Relaxed point defects in CuC2N3 (Cmcm)

Each is one defect in a periodic cell, named by the atoms that it adds and removes. Nearby atoms may have rearranged, and its site needn't be the most stable one. Unless it was free, the lattice is the bulk crystal's, which may come from another functional.

One interstitial Mg atom (C36Cu18MgN54), loosely relaxed in r2SCAN+rVV10:
109
Lattice="5.0557 -8.6858 0 -5.0557 -8.6858 0 0 0 -15.6106" pbc="T T T"
Cu -1.656 -14.344 -15.547
Cu 0.054 -11.726 -15.489
Cu -1.787 -8.62 -15.518
Cu 1.318 -2.97 -15.47
Cu 0.486 -16.22 -15.448
Cu 1.646 -14.159 -15.213
N 3.027 -11.344 -14.617
Mg 4.153 -9.696 -14.342
N 2.038 -8.425 -14.309
N 0.026 -5.18 -14.07
N -1.635 -13.641 -13.902
N -0.114 -10.851 -13.907
N -1.647 -7.959 -13.861
N 1.167 -2.046 -13.908
N 0.018 -16.604 -13.587
N 1.658 -13.772 -13.427
C 2.84 -11.586 -13.371
C 1.932 -7.902 -13.255
C 0.189 -4.851 -12.956
C -1.496 -13.344 -12.777
C 2.143 -12.811 -12.759
C -3.579 -10.503 -12.786
C -0.038 -10.475 -12.798
C -1.605 -7.58 -12.752
N 3.362 -10.601 -12.522
C 0.063 -16.335 -12.427
N 1.901 -7.208 -12.192
N 0.457 -4.318 -11.823
N -3.263 -10.031 -11.653
N 0.049 -9.889 -11.66
N -1.339 -12.838 -11.613
N -1.513 -7.027 -11.602
N 2.117 -12.654 -11.38
N 0.01 -15.946 -11.229
C 3.418 -10.684 -11.24
C 1.849 -7.642 -10.98
C 0.232 -4.796 -10.655
C -1.498 -13.406 -10.476
C -3.305 -10.6 -10.496
C 0.077 -10.473 -10.516
C -1.574 -7.605 -10.461
C 1.881 -13.356 -10.371
C 0.107 -16.457 -10.059
N 3.635 -10.496 -10.092
N 1.825 -7.864 -9.834
N 0.117 -5.089 -9.527
N -1.614 -13.77 -9.369
N -3.273 -10.96 -9.386
N 0.095 -10.846 -9.405
N -1.606 -7.988 -9.354
N 1.722 -13.834 -9.29
N 0.147 -16.775 -8.929
Cu 3.59 -11.037 -8.382
Cu 1.798 -8.475 -8.152
Cu 0.065 -5.835 -7.901
Cu 0.026 -11.656 -7.798
Cu -1.7 -8.668 -7.697
Cu 3.336 -5.756 -7.711
Cu 1.689 -2.91 -7.708
Cu 1.631 -14.518 -7.625
Cu -4.956 -8.732 -7.221
N -1.543 -3.158 -6.784
N 1.712 -9.206 -6.516
N -0.01 -6.548 -6.263
N -0.067 -12.309 -6.13
N 3.295 -6.441 -6.054
N -1.756 -9.376 -6.049
N 1.628 -3.553 -6.029
N -3.428 -6.397 -5.908
C -1.522 -3.641 -5.716
N 0.038 -0.583 -5.469
C 1.681 -9.653 -5.434
C -0.047 -6.901 -5.147
C -0.089 -12.634 -5.004
C -1.787 -9.745 -4.938
C 3.249 -6.808 -4.943
C 1.628 -3.941 -4.923
C -3.38 -6.616 -4.755
N -1.399 -4.302 -4.63
N 1.676 -10.318 -4.34
C -0.031 -0.828 -4.322
N -0.072 -7.468 -3.997
N -0.089 -13.19 -3.848
N -1.828 -10.321 -3.789
N 3.193 -7.388 -3.8
N 1.649 -4.534 -3.786
N -3.216 -7.039 -3.554
C -1.776 -3.988 -3.449
C 1.553 -9.874 -3.144
N -0.051 -1.276 -3.121
C -0.199 -6.891 -2.857
C -0.152 -12.645 -2.689
C 3.207 -6.816 -2.652
C -1.866 -9.739 -2.645
C 1.545 -4.008 -2.622
C -3.48 -6.632 -2.384
N -2.057 -3.878 -2.318
N 1.452 -9.653 -1.998
C -0.195 -0.822 -1.948
N -0.336 -6.512 -1.756
N -0.197 -12.342 -1.557
N -1.923 -9.351 -1.541
N 3.228 -6.452 -1.539
N 1.464 -3.696 -1.495
N -3.638 -6.456 -1.216
N -0.288 -0.554 -0.79
Cu 2.789 -12.169 -0.579
Cu 1.583 -9.262 -0.251
Cu -0.363 -5.765 -0.116

One interstitial Mg atom (C36Cu18MgN54, charge -2), loosely relaxed in r2SCAN+rVV10:
109
Lattice="5.0557 -8.6858 0 -5.0557 -8.6858 0 0 0 -15.6106" pbc="T T T"
Cu -1.459 -14.143 -15.489
Cu -3.302 -11.374 -15.486
Cu -0.112 -11.082 -15.106
Cu -0.378 -6.871 -14.981
N 1.702 -13.665 -14.306
N 3.629 -11.053 -14.279
N -1.989 -7.719 -14.205
N 0.124 -16.59 -14.086
N 1.695 -8.132 -14.069
N -3.268 -10.906 -13.764
N 0.107 -5.405 -13.781
N -1.51 -13.748 -13.727
N -0.038 -10.548 -13.373
C 1.77 -13.268 -13.203
C 3.672 -10.638 -13.187
Mg 3.395 -7.316 -13.232
C -4.179 -7.652 -13.084
C -2.632 -7.585 -13.103
C 1.268 -8.462 -12.903
C 0.137 -4.967 -12.693
C -1.495 -13.313 -12.628
C -3.211 -10.586 -12.641
C 0.426 -9.707 -12.553
N 1.857 -12.695 -12.056
N 3.761 -9.995 -12.077
N 0.147 -15.85 -11.952
N -1.983 -7.134 -11.97
N 1.78 -7.654 -11.864
N 0.204 -4.331 -11.564
N -1.505 -12.798 -11.471
N -3.166 -10.045 -11.484
N 0.336 -9.754 -11.164
C 1.812 -13.29 -10.919
C 3.559 -10.487 -10.906
C -1.925 -7.543 -10.788
C 0.229 -16.264 -10.749
C 1.64 -7.895 -10.61
C 0.103 -4.864 -10.399
C -1.552 -13.418 -10.347
C -3.237 -10.611 -10.344
C 0.146 -10.498 -10.187
N 1.783 -13.666 -9.809
N 3.417 -10.791 -9.785
N 0.141 -16.569 -9.612
N -1.741 -7.816 -9.644
N 1.72 -7.83 -9.43
N -1.603 -13.852 -9.264
N 0.039 -5.186 -9.272
N -3.297 -10.977 -9.233
N 0.035 -11.021 -9.116
Cu -3.314 -5.805 -8.2
Cu 3.22 -11.461 -8.132
Cu 0.033 -17.263 -7.954
Cu -1.638 -8.469 -7.977
Cu 1.557 -8.51 -7.794
Cu 0.017 -5.964 -7.633
Cu 3.411 -5.889 -7.625
Cu 1.711 -3.029 -7.607
Cu -0.016 -11.765 -7.475
N -3.406 -6.418 -6.51
N -1.841 -3.478 -6.481
N -1.695 -9.235 -6.34
N -0.051 -0.635 -6.313
N 1.583 -9.269 -6.177
N 1.604 -3.694 -5.954
N -0.004 -6.497 -5.905
N 3.377 -6.494 -5.937
N -0.066 -12.315 -5.752
C -3.453 -6.748 -5.384
C -1.849 -3.898 -5.386
C -1.732 -9.613 -5.23
C -0.064 -1.003 -5.199
C 1.657 -9.722 -5.102
C -0.046 -6.813 -4.773
C 3.326 -6.831 -4.818
C 1.557 -4.028 -4.834
C -0.108 -12.5 -4.591
N -1.885 -4.526 -4.27
N -3.545 -7.311 -4.237
N -1.762 -10.209 -4.093
N -0.09 -1.577 -4.051
N 1.749 -10.377 -4.004
N 3.25 -7.374 -3.657
N 1.482 -4.565 -3.67
N -0.134 -7.37 -3.627
N -0.168 -12.917 -3.381
C -3.422 -6.799 -3.063
C -1.792 -4.015 -3.096
C -1.844 -9.683 -2.922
C -0.034 -1.002 -2.9
C 1.672 -9.855 -2.831
C 1.558 -3.923 -2.559
C 3.341 -6.744 -2.541
C -0.054 -6.93 -2.416
C -0.162 -12.332 -2.24
N -1.723 -3.711 -1.968
N -3.35 -6.517 -1.927
N -1.919 -9.395 -1.791
N 0.011 -0.635 -1.788
N 1.613 -9.545 -1.707
N 3.413 -6.292 -1.465
N 1.617 -3.465 -1.485
N -0.023 -6.752 -1.253
N -0.193 -11.981 -1.112
Cu -1.61 -3.067 -0.302
Cu -4.728 -8.584 -0.154
Cu -3.26 -6.11 -0.156
Cu -2.123 -8.674 -0.141
Cu 1.397 -8.996 -0.019

One interstitial Mg atom (C36Cu18MgN54, charge -1, atomic moments summing to 0.7 μB), loosely relaxed in r2SCAN+rVV10:
109
Lattice="5.0557 -8.6858 0 -5.0557 -8.6858 0 0 0 -15.6106" pbc="T T T"
Cu -0.042 -11.613 -15.584
Cu 1.717 -2.974 -15.588
Cu 0.058 -17.202 -15.46
Cu -1.688 -14.425 -15.361
Cu 1.718 -8.473 -15.335
N 3.384 -11.352 -14.345
N -1.638 -8.025 -14.113
N 1.627 -13.855 -14.011
N -3.384 -10.943 -13.946
N -0.001 -10.914 -13.937
N 0.064 -5.155 -13.926
N 0 -16.574 -13.766
N -1.687 -13.74 -13.702
N 1.78 -7.871 -13.618
C 3.387 -11 -13.236
C -1.692 -7.638 -13.005
C 1.63 -13.5 -12.89
C -3.376 -10.529 -12.849
C -0.013 -10.522 -12.832
C 0.033 -4.816 -12.8
C 0.223 -16.098 -12.69
C -1.697 -13.34 -12.601
C 1.377 -7.362 -12.596
N 3.395 -10.347 -12.128
Mg 3.306 -8.324 -11.911
N -1.764 -7.042 -11.881
N 1.674 -12.897 -11.758
N -3.364 -9.909 -11.73
N -0.032 -9.917 -11.706
N -0.047 -4.224 -11.665
N 0.281 -15.663 -11.505
N -1.711 -12.736 -11.468
N 1.235 -6.98 -11.411
C 3.378 -10.801 -10.909
C -1.722 -7.549 -10.707
C 1.63 -13.438 -10.581
C -3.423 -10.432 -10.558
C 0.029 -10.444 -10.537
C 0.013 -4.749 -10.482
C -0.235 -16.515 -10.436
C 1.868 -7.839 -10.364
C -1.706 -13.329 -10.323
N 3.356 -10.873 -9.748
N -1.704 -7.852 -9.576
N 1.605 -13.775 -9.457
N -3.468 -10.764 -9.437
N 0.073 -10.776 -9.416
N 0.045 -5.062 -9.35
N 0.075 -16.399 -9.228
N -1.705 -13.738 -9.228
N 1.561 -7.736 -9.152
Cu 1.184 -15.173 -8.186
Cu 0.451 -6.519 -8.12
Cu 3.357 -11.052 -7.975
Cu -1.676 -8.504 -7.907
Cu 0.171 -11.482 -7.775
Cu 1.508 -2.804 -7.802
Cu 4.742 -8.659 -7.713
Cu 3.365 -5.961 -7.668
Cu 1.983 -8.665 -7.633
N -1.694 -3.322 -6.453
N -3.438 -6.588 -6.36
N -1.664 -9.33 -6.307
N 0.04 -6.578 -6.289
N 1.571 -3.537 -6.166
N 0.12 -12.216 -6.141
N 3.375 -6.51 -5.957
N -0.105 -0.67 -6.04
N 1.805 -9.342 -5.942
C -1.694 -3.905 -5.444
C -1.665 -9.732 -5.208
C -3.395 -6.869 -5.222
C 0.021 -6.852 -5.148
C 1.619 -3.928 -5.065
C 0.08 -12.612 -5.041
C -0.033 -0.993 -4.916
C 1.735 -9.644 -4.811
C 3.384 -6.825 -4.831
N -1.698 -4.625 -4.377
N -1.667 -10.338 -4.073
N -3.344 -7.383 -4.039
N -0.008 -7.357 -3.961
N 0.042 -13.201 -3.898
N 1.668 -4.514 -3.921
N 0.049 -1.538 -3.753
N 3.396 -7.361 -3.663
N 1.648 -10.169 -3.639
C -1.684 -4.127 -3.198
C -1.651 -9.767 -2.923
C -3.353 -6.816 -2.893
C 0.02 -6.784 -2.818
C 1.686 -3.947 -2.771
C 0.019 -12.631 -2.75
C 0.038 -0.958 -2.608
C 1.689 -9.59 -2.495
C 3.393 -6.765 -2.529
N -1.672 -3.829 -2.07
N -1.636 -9.403 -1.81
N -3.364 -6.477 -1.768
N 0.049 -6.442 -1.694
N 1.71 -3.599 -1.653
N -0.006 -12.275 -1.634
N 0.04 -0.584 -1.495
N 1.711 -9.217 -1.381
N 3.391 -6.388 -1.42
Cu -1.662 -3.374 -0.361
Cu -1.625 -8.72 -0.153
Cu 1.658 -14.507 -0.084
Cu 0.078 -5.789 -0.008

One interstitial Mg atom (C36Cu18MgN54, charge +1, atomic moments summing to 0.5 μB), loosely relaxed in r2SCAN+rVV10:
109
Lattice="5.0557 -8.6858 0 -5.0557 -8.6858 0 0 0 -15.6106" pbc="T T T"
Cu -1.687 -8.725 -15.559
Cu -1.68 -14.272 -15.542
Cu -3.244 -11.591 -15.549
Cu -0.127 -11.588 -15.549
Mg 3.367 -9.088 -15.451
Cu -1.697 -3.685 -15.298
N -0.163 -16.773 -14.167
N 1.834 -8.084 -14.173
N 1.826 -13.529 -14.105
N 3.362 -10.802 -14.147
N -0.137 -4.849 -14.116
N -1.683 -13.689 -13.855
N -3.305 -10.877 -13.904
N -0.076 -10.876 -13.903
N -1.691 -7.976 -13.926
C -0.103 -16.481 -13.01
C 3.36 -10.563 -12.98
C 1.772 -7.793 -13.015
C -0.022 -4.645 -12.958
C 1.699 -13.332 -12.947
C -3.328 -10.514 -12.791
C -0.059 -10.514 -12.789
C -1.692 -7.588 -12.818
C -1.69 -13.366 -12.73
N -0.05 -15.992 -11.836
N 1.587 -12.854 -11.773
N 3.355 -10.088 -11.809
N 1.716 -7.304 -11.841
N 0.071 -4.161 -11.785
N -1.695 -7.001 -11.673
N -1.698 -12.83 -11.566
N -3.363 -9.944 -11.641
N -0.036 -9.944 -11.638
C -0.022 -16.501 -10.654
C 1.696 -7.814 -10.66
C 1.623 -13.444 -10.633
C 3.361 -10.617 -10.641
C 0.048 -4.751 -10.644
C -3.363 -10.526 -10.497
C -0.024 -10.526 -10.495
C -1.69 -7.58 -10.526
C -1.692 -13.445 -10.44
N -0.011 -16.807 -9.518
N 1.62 -13.813 -9.524
N 3.365 -10.944 -9.518
N 1.691 -8.121 -9.524
N 0.059 -5.121 -9.535
N -3.377 -10.899 -9.387
N -0.002 -10.901 -9.385
N -1.686 -7.959 -9.417
N -1.689 -13.859 -9.346
Cu 1.648 -14.462 -7.858
Cu 0.042 -5.769 -7.87
Cu 3.371 -11.471 -7.797
Cu -1.683 -8.719 -7.789
Cu 1.69 -8.705 -7.776
Cu -0.001 -0.02 -7.771
Cu 0.023 -11.593 -7.737
Cu 3.37 -5.849 -7.698
Cu 1.661 -2.904 -7.738
N -3.359 -6.432 -6.196
N 0 -6.429 -6.211
N 0.028 -12.285 -6.09
N -1.681 -9.424 -6.141
N 1.665 -3.597 -6.091
N -1.682 -3.398 -6.106
N 1.685 -9.279 -6.027
N 3.373 -6.495 -6.035
N 0.008 -0.592 -6.022
C -3.332 -6.788 -5.082
C -0.022 -6.787 -5.097
C 0.031 -12.663 -4.983
C -1.679 -9.787 -5.026
C 1.665 -3.974 -4.984
C -1.679 -3.818 -5.011
C 1.684 -9.595 -4.895
C 3.376 -6.842 -4.92
C 0.012 -0.908 -4.89
N -0.079 -7.361 -3.953
N -1.676 -10.352 -3.874
N -3.267 -7.361 -3.938
N -1.675 -4.458 -3.903
N 0.047 -13.245 -3.837
N 3.381 -7.398 -3.76
N 1.655 -4.558 -3.839
N 1.646 -10.114 -3.717
N 0.052 -1.428 -3.712
C -3.376 -6.868 -2.77
C 0.02 -6.867 -2.785
C 0.007 -12.67 -2.69
C -1.679 -9.782 -2.725
C -1.679 -4.042 -2.691
C 1.688 -3.985 -2.692
C 3.377 -6.803 -2.626
C 1.789 -9.635 -2.546
C -0.098 -0.952 -2.54
N -0.024 -12.314 -1.574
N -1.681 -9.424 -1.606
N -3.473 -6.711 -1.594
N 0.11 -6.71 -1.609
N 1.714 -3.631 -1.574
N 3.375 -6.433 -1.512
N -1.679 -3.87 -1.527
N 1.887 -9.338 -1.395
N -0.201 -0.655 -1.39
Cu -4.106 -8.06 -0.193
Cu 0.729 -8.055 -0.202
Cu 1.713 -14.383 -0.085
Cu -0.03 -5.685 -0.107

One interstitial Mg atom (C36Cu18MgN54, charge -4), loosely relaxed in r2SCAN+rVV10:
109
Lattice="5.0557 -8.6858 0 -5.0557 -8.6858 0 0 0 -15.6106" pbc="T T T"
Cu -1.259 -13.565 -15.511
Cu 1.08 -9.312 -15.378
Cu -3.176 -11.139 -15.3
Cu -0.528 -11.149 -15.267
Cu -0.255 -6.983 -14.873
N 1.843 -13.573 -14.704
N -2.057 -7.674 -14.355
N 3.493 -11.095 -14.291
N 0.108 -16.553 -14.181
N 1.637 -7.927 -14.12
N 0.205 -10.276 -13.815
N -1.519 -13.686 -13.653
N 0.059 -5.37 -13.734
C 1.743 -13.445 -13.519
N -3.382 -10.961 -13.491
Mg 3.417 -7.233 -13.393
C 3.587 -10.664 -13.207
C -4.157 -7.638 -13.154
C -2.714 -7.609 -13.179
C 1.268 -8.333 -12.939
C 0.449 -9.584 -12.758
C 0.054 -4.942 -12.642
C -1.569 -13.369 -12.514
C -3.329 -10.553 -12.394
N 1.61 -12.991 -12.332
N 3.733 -10.023 -12.098
N 0.128 -15.869 -12.005
N -1.977 -7.303 -12.026
N 1.809 -7.608 -11.85
N -0.034 -9.817 -11.481
N 0.043 -4.322 -11.499
N -1.651 -12.907 -11.333
C 1.758 -13.483 -11.154
N -3.3 -10.042 -11.216
C 3.528 -10.505 -10.928
C 0.166 -16.276 -10.81
C -1.948 -7.598 -10.833
C 1.672 -7.902 -10.616
C 0.074 -10.429 -10.417
C 0.052 -4.877 -10.346
C -1.607 -13.514 -10.206
C -3.329 -10.656 -10.107
N 1.827 -13.693 -9.993
N 3.39 -10.8 -9.803
N 0.065 -16.543 -9.658
N -1.849 -7.637 -9.619
N 1.662 -8.018 -9.441
N 0.059 -10.905 -9.314
N 0.077 -5.219 -9.222
N -1.615 -13.929 -9.113
N -3.351 -11.067 -9.006
Cu -2.946 -6.21 -8.53
Cu 3.215 -11.373 -8.113
Cu -1.522 -8.555 -8.091
Cu -0.004 -17.214 -7.994
Cu 1.578 -8.637 -7.765
Cu 0.147 -11.522 -7.622
Cu 0.013 -5.971 -7.574
Cu 3.439 -5.941 -7.454
Cu 1.683 -3.166 -7.398
N -3.288 -6.371 -6.706
N -1.58 -9.312 -6.454
N -1.763 -3.365 -6.452
N -0.009 -0.59 -6.356
N 1.669 -9.208 -6.066
N 0.079 -12.148 -5.916
N 0.002 -6.491 -5.842
N 3.447 -6.465 -5.731
N 1.631 -3.775 -5.723
C -3.375 -6.653 -5.565
C -1.775 -3.788 -5.358
C -1.677 -9.643 -5.332
C -0.032 -0.958 -5.241
C 1.715 -9.598 -4.96
C -0.004 -12.373 -4.762
C -0.014 -6.804 -4.708
C 3.397 -6.777 -4.602
C 1.565 -4.037 -4.583
N -3.53 -7.189 -4.407
N -1.794 -4.431 -4.255
N -1.771 -10.222 -4.195
N -0.093 -1.542 -4.103
N 1.779 -10.237 -3.857
N -0.09 -12.849 -3.576
N -0.062 -7.36 -3.563
N 3.318 -7.3 -3.435
N 1.463 -4.525 -3.404
C -3.373 -6.728 -3.211
C -1.833 -3.974 -3.051
C -1.765 -9.688 -3.02
C 0.04 -0.993 -2.94
C 1.649 -9.789 -2.652
C -0.222 -12.354 -2.397
C 0.017 -6.903 -2.353
C 3.403 -6.659 -2.316
C 1.494 -3.871 -2.291
N -3.278 -6.509 -2.06
N -1.763 -9.394 -1.889
N -1.886 -3.754 -1.902
N 0.144 -0.655 -1.825
N 1.541 -9.571 -1.506
N -0.396 -12.202 -1.23
N 0.058 -6.692 -1.197
N 3.461 -6.188 -1.245
N 1.512 -3.419 -1.21
Cu -4.6 -8.667 -0.172
Cu -2.939 -6.616 -0.209
Cu 3.015 -12.135 -0.116
Cu -1.924 -8.903 -0.125

One interstitial Ni atom (C36Cu18N54Ni, charge +2, atomic moments summing to 2 μB), loosely relaxed in r2SCAN+rVV10:
109
Lattice="5.0557 -8.6858 0 -5.0557 -8.6858 0 0 0 -15.6106" pbc="T T T"
Cu -3.288 -11.442 -15.578
Cu -1.759 -8.602 -15.606
Cu -1.532 -2.983 -15.608
Cu 0.159 -5.835 -15.52
Ni 2.733 -6.916 -15.279
Cu 1.518 -9.108 -15.223
N -1.729 -13.889 -14.254
N 0.292 -10.556 -14.165
N -0.159 -16.597 -14.084
N 1.684 -13.747 -14.026
N 3.465 -10.888 -13.99
N -1.708 -7.885 -13.959
N -3.308 -10.745 -13.93
N 1.797 -7.855 -13.852
N 0.129 -5.105 -13.877
C -1.779 -13.601 -13.098
C -0.115 -16.286 -12.951
C 0.033 -10.44 -13.012
C 1.63 -13.386 -12.911
C 3.376 -10.536 -12.873
C -3.389 -10.432 -12.802
C -1.752 -7.552 -12.834
C 0.035 -4.731 -12.768
C 1.628 -7.662 -12.686
N -1.916 -13.135 -11.931
N -0.096 -15.746 -11.795
N 1.547 -12.817 -11.762
N -0.292 -10.075 -11.847
N 3.24 -9.964 -11.732
N -1.81 -7.013 -11.673
N -3.494 -9.911 -11.638
N -0.077 -4.161 -11.628
N 1.354 -7.257 -11.533
C -1.767 -13.592 -10.737
C -0.121 -10.608 -10.691
C -0.036 -16.311 -10.64
C 1.609 -13.394 -10.613
C 3.293 -10.535 -10.576
C -3.426 -10.515 -10.506
C -1.729 -7.607 -10.535
C -0.063 -4.725 -10.472
C 1.607 -7.749 -10.37
N -1.712 -13.873 -9.599
N -0.067 -10.952 -9.575
N 0.008 -16.659 -9.524
N 1.64 -13.766 -9.502
N 3.31 -10.901 -9.465
N -3.381 -10.92 -9.408
N -1.663 -8 -9.433
N -0.06 -5.095 -9.36
N 1.729 -8.077 -9.258
Cu -1.653 -14.43 -7.858
Cu 0.021 -11.575 -7.902
Cu -4.987 -8.653 -7.867
Cu -3.355 -5.81 -7.86
Cu -3.346 -11.602 -7.751
Cu 3.33 -11.607 -7.813
Cu -1.641 -8.707 -7.781
Cu -0.035 -5.797 -7.706
Cu 1.854 -8.712 -7.591
N 0.077 -12.211 -6.235
N -3.334 -6.518 -6.209
N -1.678 -3.631 -6.164
N 0.078 -0.685 -6.225
N -1.611 -9.417 -6.132
N 0.035 -6.533 -6.067
N 3.423 -6.344 -6.132
N 1.71 -3.595 -6.094
N 1.854 -9.357 -5.921
C 0.109 -12.59 -5.13
C -3.324 -6.893 -5.099
C -1.642 -4.017 -5.058
C 0.033 -1.07 -5.121
C -1.634 -9.781 -5.019
C 0.065 -6.905 -4.957
C 3.433 -6.676 -5.006
C 1.694 -3.941 -4.978
C 1.796 -9.749 -4.821
N 0.203 -13.166 -3.984
N -3.314 -7.469 -3.95
N -0.016 -1.654 -3.976
N -1.649 -10.352 -3.864
N -1.608 -4.606 -3.916
N 0.107 -7.48 -3.807
N 3.499 -7.202 -3.837
N 1.655 -4.496 -3.816
N 1.758 -10.351 -3.688
C 0.059 -12.683 -2.825
C -3.336 -6.899 -2.801
C -1.571 -4.057 -2.759
C -0.078 -1.083 -2.832
C -1.694 -9.763 -2.724
C 0.118 -6.923 -2.656
C 3.367 -6.778 -2.65
C 1.744 -3.946 -2.672
C 1.673 -9.875 -2.51
N -0.08 -12.447 -1.669
N -3.356 -6.535 -1.686
N -0.143 -0.718 -1.72
N -1.728 -9.391 -1.611
N -1.534 -3.714 -1.637
N 0.124 -6.57 -1.537
N 3.302 -6.546 -1.487
N 1.855 -3.639 -1.536
N 1.572 -9.661 -1.356
Cu -1.419 -13.239 -0.437
Cu 0.21 -11.39 -0.189
Cu 4.886 -8.663 -0.088
Cu -3.335 -5.802 -0.049

One interstitial Ni atom (C36Cu18N54Ni, charge +4, atomic moments summing to 3.9 μB), loosely relaxed in r2SCAN+rVV10:
109
Lattice="5.0557 -8.6858 0 -5.0557 -8.6858 0 0 0 -15.6106" pbc="T T T"
Cu 1.616 -2.962 -15.564
Cu 0.073 -11.632 -15.548
Cu -3.07 -5.78 -15.508
Cu -0.282 -5.793 -15.54
Cu -1.665 -8.705 -15.323
Ni 3.379 -8.351 -14.914
N 0.114 -16.511 -14.201
N 3.372 -10.296 -14.167
N 1.577 -7.832 -14.221
N -1.686 -13.823 -14.126
N 1.816 -13.699 -13.885
N -3.428 -10.884 -13.935
N 0.049 -10.88 -13.916
N -0.133 -5.014 -13.919
N -1.681 -7.949 -13.696
C 1.529 -7.564 -13.055
C 0.144 -16.246 -13.034
C -1.697 -13.451 -13.012
C 3.347 -10.304 -12.969
C 1.744 -13.358 -12.764
C -3.399 -10.537 -12.814
C -0.007 -10.536 -12.794
C -0.085 -4.67 -12.798
C -1.69 -7.6 -12.575
N 0.104 -15.773 -11.871
N -1.713 -12.88 -11.867
N 1.548 -7.087 -11.893
N 3.288 -10.027 -11.752
N -3.391 -9.977 -11.66
N 1.633 -12.814 -11.61
N -0.057 -9.979 -11.64
N -0.015 -4.12 -11.643
N -1.702 -7.042 -11.421
C 0.08 -16.339 -10.71
C -1.699 -13.435 -10.71
C 1.575 -7.647 -10.729
C 3.346 -10.588 -10.608
C 1.652 -13.375 -10.457
C -3.317 -10.544 -10.512
C -0.101 -10.548 -10.492
C 0.008 -4.688 -10.493
C -1.699 -7.618 -10.274
N 0.031 -16.688 -9.596
N -1.689 -13.794 -9.595
N 1.623 -7.987 -9.613
N 3.369 -10.954 -9.497
N -3.281 -10.905 -9.397
N -0.12 -10.908 -9.376
N 0.031 -5.048 -9.377
N 1.655 -13.726 -9.338
N -1.697 -7.997 -9.165
Cu 1.649 -8.696 -7.955
Cu -1.685 -14.474 -7.934
Cu -1.677 -3.033 -7.856
Cu 0.01 -0.031 -7.939
Cu 1.677 -14.443 -7.691
Cu -3.037 -11.598 -7.749
Cu -0.358 -11.612 -7.731
Cu 0.039 -5.767 -7.731
Cu -1.688 -8.737 -7.523
N 1.675 -9.457 -6.322
N 3.379 -6.526 -6.298
N 0.009 -0.78 -6.303
N -1.678 -3.717 -6.189
N -0.104 -12.333 -6.101
N -3.365 -6.504 -6.056
N 0.031 -6.503 -6.091
N 1.794 -3.635 -6.118
N -1.683 -9.475 -5.885
C 1.679 -9.826 -5.209
C 3.382 -6.928 -5.199
C 0.019 -1.143 -5.188
C -1.674 -4.007 -5.052
C -0.07 -12.7 -4.988
C -0.003 -6.849 -4.974
C 1.772 -4.009 -5.006
C -3.337 -6.852 -4.939
C -1.676 -9.824 -4.767
N 3.386 -7.522 -4.061
N 1.695 -10.378 -4.049
N 0.023 -1.689 -4.026
N 1.724 -4.591 -3.866
N -1.668 -4.513 -3.873
N -0.004 -13.275 -3.845
N -3.27 -7.399 -3.782
N -0.069 -7.397 -3.818
N -1.667 -10.382 -3.611
C 1.604 -9.77 -2.921
C 3.384 -6.987 -2.901
C 0.107 -1.081 -2.898
C -1.672 -3.891 -2.752
C 0.014 -12.736 -2.684
C -0.052 -6.904 -2.653
C 1.697 -4.056 -2.703
C -3.291 -6.903 -2.619
C -1.67 -9.818 -2.462
N 1.523 -9.359 -1.825
N 3.384 -6.645 -1.777
N 0.183 -0.67 -1.8
N -1.673 -3.484 -1.651
N 0.032 -12.41 -1.555
N 1.676 -3.735 -1.573
N -3.334 -6.67 -1.457
N -0.013 -6.674 -1.49
N -1.67 -9.455 -1.345
Cu -4.467 -8.292 -0.352
Cu 1.117 -8.307 -0.373
Cu 3.382 -5.821 -0.187
Cu 3.373 -11.231 -0.118
